Relaxed crystal structures

NaPd6TlB2 (P6/mmm), relaxed in r2SCAN:
{"group": "P6/mmm", "cell": {"a": 5.542, "c": 5.597}, "sites": [["Na", "1a", 0, 0, 0], ["Pd", "6i", 0.5, 0, 0.2537], ["Tl", "1b", 0, 0, 0.5], ["B", "2c", "1/3", "2/3", 0]]}

NaTl3 (Pm-3m), relaxed in r2SCAN:
{"group": "Pm-3m", "cell": {"a": 4.819}, "sites": [["Na", "1a", 0, 0, 0], ["Tl", "3c", 0, 0.5, 0.5]]}

NaB6 (Pm-3m), relaxed in r2SCAN:
{"group": "Pm-3m", "cell": {"a": 4.15}, "sites": [["Na", "1a", 0, 0, 0], ["B", "6f", 0.1977, 0.5, 0.5]]}

NaTl2 (P6/mmm), relaxed in r2SCAN:
{"group": "P6/mmm", "cell": {"a": 5.378, "c": 3.397}, "sites": [["Na", "1a", 0, 0, 0], ["Tl", "2d", "1/3", "2/3", 0.5]]}

NaTl8 (P6/mmm), relaxed in r2SCAN:
{"group": "P6/mmm", "cell": {"a": 9.616, "c": 3.346}, "sites": [["Na", "1a", 0, 0, 0], ["Tl", "2c", "1/3", "2/3", 0], ["Tl", "6k", 0.3321, 0, 0.5]]}

NaPd3Tl6 (P6/mmm), relaxed in r2SCAN:
{"group": "P6/mmm", "cell": {"a": 9.179, "c": 3.276}, "sites": [["Na", "1a", 0, 0, 0], ["Pd", "3f", 0.5, 0, 0], ["Tl", "6m", 0.206, 0.412, 0.5]]}

NaTl4 (I4/mmm), relaxed in r2SCAN:
{"group": "I4/mmm", "cell": {"a": 4.925, "c": 13.616}, "sites": [["Na", "2a", 0, 0, 0], ["Tl", "4d", 0, 0.5, 0.25], ["Tl", "4e", 0, 0, 0.3925]]}

NaTl6 (P-6m2), relaxed in r2SCAN:
{"group": "P-6m2", "cell": {"a": 6.409, "c": 6.11}, "sites": [["Na", "1d", "1/3", "2/3", 0.5], ["Tl", "1f", "2/3", "1/3", 0.5], ["Tl", "2g", 0, 0, 0.2556], ["Tl", "3j", 0.4994, 0.5006, 0]]}

NaTl4 (Immm), relaxed in r2SCAN:
{"group": "Immm", "cell": {"a": 3.372, "b": 5.569, "c": 15.656}, "sites": [["Na", "2a", 0, 0, 0], ["Tl", "4i", 0, 0, 0.3986], ["Tl", "4j", 0.5, 0, 0.2055]]}

NaTl4 (C2/m), relaxed in r2SCAN:
{"group": "I2/m", "cell": {"a": 3.425, "b": 5.544, "c": 15.4, "beta": 88.29}, "sites": [["Na", "2a", 0, 0, 0], ["Tl", "4i", 0.1407, 0, 0.3986], ["Tl", "4i", 0.572, 0, 0.2028]]}

NaTl4 (P-3m1), relaxed in r2SCAN:
{"group": "P-3m1", "cell": {"a": 3.551, "c": 13.47}, "sites": [["Na", "1a", 0, 0, 0], ["Tl", "2d", "1/3", "2/3", 0.1961], ["Tl", "2d", "1/3", "2/3", 0.6023]]}

NaPd5 (P6/mmm), relaxed in PBEsol:
{"group": "P6/mmm", "cell": {"a": 5.225, "c": 4.373}, "sites": [["Na", "1a", 0, 0, 0], ["Pd", "2c", "1/3", "2/3", 0], ["Pd", "3g", 0.5, 0, 0.5]]}

NaTl3 (P6/mmm), relaxed in r2SCAN:
{"group": "P6/mmm", "cell": {"a": 6.405, "c": 3.324}, "sites": [["Na", "1a", 0, 0, 0], ["Tl", "3g", 0.5, 0, 0.5]]}

NaPd2Tl3 (P6/mmm), relaxed in r2SCAN:
{"group": "P6/mmm", "cell": {"a": 6.615, "c": 4.018}, "sites": [["Na", "1a", 0, 0, 0], ["Pd", "2c", "1/3", "2/3", 0], ["Tl", "3g", 0.5, 0, 0.5]]}

NaTl3 (P2/m), relaxed in r2SCAN:
{"group": "P2/m", "cell": {"a": 3.49, "b": 5.261, "c": 6.409, "beta": 101.18}, "sites": [["Na", "1a", 0, 0, 0], ["Tl", "2n", 0.7047, 0.5, 0.2563], ["Tl", "1g", 0.5, 0, 0.5]]}
